Relaxed structures: P42/mnm MgF2(100) on Pnma LaGaO3(100)

3 cells of MgF2(100) on 1 of LaGaO3(100), with [01-1] along [001]; the film is strained by +4.9% and −2.0% in the plane and −0.9% along its normal. The learned potential PET-MAD placed the film on the substrate, for up to three pairs of terminations. DFT then relaxed up to 6 Å on each side of the interface, with the rest of the substrate held and the rest of the film rigid, and the same atoms of each slab alone.

The strained slab of P42/mnm MgF2(100) alone (48 F and 24 Mg atoms), relaxed in r2SCAN+rVV10:
72
Lattice="5.5103 0 0 0 7.7711 0 0 0 32" pbc="T T F"
F 0.585 1.579 7.031
F 2.421 4.168 7.031
F 4.257 6.759 7.032
Mg 1.992 2.527 7.963
Mg 3.828 5.118 7.963
Mg 0.154 7.709 7.964
F 1.938 0.621 8.81
F 3.774 3.211 8.81
F 0.101 5.802 8.811
F 4.642 0.654 9.439
F 0.97 3.244 9.438
F 2.807 5.834 9.439
Mg 4.803 2.485 10.299
Mg 1.13 5.074 10.298
Mg 2.966 7.665 10.299
F 3.145 1.714 11.168
F 4.981 4.304 11.168
F 1.307 6.894 11.168
F 0.394 1.709 11.716
F 2.231 4.299 11.716
F 4.068 6.89 11.716
Mg 2.048 2.484 12.591
Mg 3.885 5.074 12.591
Mg 0.211 7.665 12.591
F 1.858 0.67 13.464
F 3.695 3.261 13.464
F 0.021 5.851 13.464
F 4.613 0.671 13.988
F 0.94 3.261 13.988
F 2.776 5.852 13.988
Mg 4.802 2.484 14.863
Mg 1.128 5.074 14.863
Mg 2.965 7.664 14.863
F 3.155 1.707 15.738
F 4.992 4.298 15.738
F 1.318 6.888 15.738
F 0.399 1.709 16.264
F 2.235 4.299 16.264
F 4.072 6.89 16.264
Mg 2.048 2.484 17.137
Mg 3.885 5.074 17.137
Mg 0.211 7.665 17.137
F 1.858 0.67 18.011
F 3.695 3.261 18.011
F 0.021 5.851 18.011
F 4.613 0.671 18.535
F 0.94 3.261 18.535
F 2.776 5.852 18.535
Mg 4.802 2.484 19.41
Mg 1.128 5.074 19.41
Mg 2.965 7.664 19.41
F 3.148 1.71 20.285
F 4.984 4.3 20.285
F 1.311 6.89 20.285
F 0.388 1.712 20.833
F 2.225 4.303 20.833
F 4.061 6.893 20.833
Mg 2.046 2.483 21.702
Mg 3.883 5.074 21.702
Mg 0.209 7.664 21.702
F 1.887 0.652 22.561
F 3.724 3.242 22.561
F 0.05 5.833 22.561
F 4.693 0.621 23.191
F 1.019 3.211 23.191
F 2.856 5.801 23.191
Mg 4.744 2.526 24.037
Mg 1.071 5.116 24.037
Mg 2.908 7.707 24.037
F 3.337 1.577 24.969
F 5.173 4.168 24.969
F 1.5 6.758 24.969

The interface (48 F, 14 Ga, 14 La, 24 Mg and 42 O atoms), relaxed in r2SCAN+rVV10:
142
Lattice="5.5103 0 0 0 7.7711 0 0 0 50.4" pbc="T T F"
O 1.032 3.967 6.612
O 1.028 7.688 6.612
La 0.16 1.944 7.459
O 3.164 5.83 7.464
O 2.596 1.939 7.64
Ga 2.615 3.963 7.653
La 0.061 5.83 7.675
Ga 2.613 7.696 7.653
O 4.293 0.219 8.714
O 4.291 3.667 8.71
O 1.589 4.148 9.247
O 1.587 7.505 9.245
La 2.841 1.942 10.168
O 0.347 1.943 10.309
Ga 5.508 3.898 10.328
O 5.153 5.828 10.318
Ga 5.508 7.759 10.328
La 2.749 5.828 10.522
O 4.005 0.286 11.572
O 4.006 3.598 11.572
O 1.233 4.173 11.874
O 1.233 7.484 11.874
La 5.482 1.943 12.978
Ga 2.755 0 13.1
O 2.374 1.943 13.149
Ga 2.755 3.886 13.1
O 3.137 5.828 13.05
La 0.028 5.828 13.222
O 4.277 0.287 14.326
O 4.277 3.599 14.326
O 1.522 4.173 14.619
O 1.522 7.484 14.619
La 2.784 1.943 15.723
Ga 0 0 15.845
Ga 0 3.886 15.845
O 5.129 5.828 15.795
O 0.382 1.943 15.895
La 2.727 5.828 15.967
O 3.988 0.287 17.071
O 3.988 3.599 17.071
O 1.233 4.173 17.364
O 1.233 7.484 17.364
La 5.482 1.943 18.469
O 3.137 5.828 18.541
Ga 2.755 0 18.591
O 2.374 1.943 18.64
Ga 2.755 3.886 18.591
La 0.028 5.828 18.712
O 4.305 3.613 19.785
O 4.235 0.289 19.868
O 1.556 4.128 20.144
O 1.501 7.517 20.07
O 5.199 5.841 21.233
Ga 0.026 0.015 21.312
La 2.775 1.959 21.261
Ga 0.002 3.889 21.319
O 0.308 1.952 21.421
La 2.725 5.83 21.452
O 3.954 3.819 22.481
O 4.141 0.091 22.707
O 1.346 7.463 22.771
O 1.187 4.182 22.933
O 2.455 1.987 23.699
La 5.425 1.975 23.975
La 5.406 5.852 23.951
Ga 2.726 0.07 24.079
Ga 2.828 3.851 24.138
O 2.92 5.82 24.243
O 4.46 3.682 25.146
F 1.041 0.384 25.382
O 3.704 0.435 25.614
F 1.618 3.338 25.77
F 0.078 5.883 26.267
Mg 2.159 1.38 26.709
Mg 5.484 3.983 26.877
Mg 3.87 6.697 26.89
F 0.38 2.146 27.598
F 3.853 4.86 27.691
F 2.218 7.392 27.735
F 3.163 2.242 28.14
F 1.159 4.72 28.312
F 4.923 7.415 28.325
Mg 4.792 1.454 29.114
Mg 2.857 4.019 29.118
Mg 1.07 6.602 29.113
F 0.913 0.67 29.996
F 4.568 3.269 29.958
F 2.705 5.828 30.013
F 3.652 0.685 30.529
F 1.804 3.231 30.538
F 5.478 5.847 30.547
Mg 1.99 1.439 31.414
Mg 0.154 4.029 31.414
Mg 3.827 6.62 31.414
F 0.343 2.216 32.288
F 4.017 4.806 32.288
F 2.18 7.397 32.288
F 3.099 2.217 32.812
F 1.262 4.807 32.812
F 4.935 7.397 32.812
Mg 4.747 1.439 33.687
Mg 2.91 4.029 33.687
Mg 1.073 6.62 33.687
F 0.883 0.662 34.562
F 4.557 3.253 34.562
F 2.72 5.843 34.562
F 3.64 0.664 35.088
F 1.803 3.255 35.088
F 5.476 5.845 35.088
Mg 1.99 1.439 35.961
Mg 0.154 4.029 35.961
Mg 3.827 6.62 35.961
F 0.343 2.216 36.835
F 4.017 4.806 36.835
F 2.18 7.397 36.835
F 3.099 2.217 37.359
F 1.262 4.807 37.359
F 4.935 7.397 37.359
Mg 4.747 1.439 38.233
Mg 2.91 4.029 38.233
Mg 1.073 6.62 38.233
F 0.89 0.665 39.109
F 4.564 3.255 39.109
F 2.727 5.846 39.109
F 3.65 0.668 39.657
F 1.814 3.258 39.657
F 5.487 5.848 39.657
Mg 1.992 1.439 40.526
Mg 0.155 4.029 40.526
Mg 3.829 6.62 40.526
F 0.315 2.198 41.385
F 3.988 4.788 41.385
F 2.151 7.378 41.385
F 3.019 2.166 42.015
F 1.182 4.757 42.015
F 4.856 7.347 42.015
Mg 4.804 1.481 42.861
Mg 2.967 4.072 42.861
Mg 1.131 6.662 42.861
F 0.701 0.532 43.793
F 4.375 3.123 43.793
F 2.538 5.713 43.793
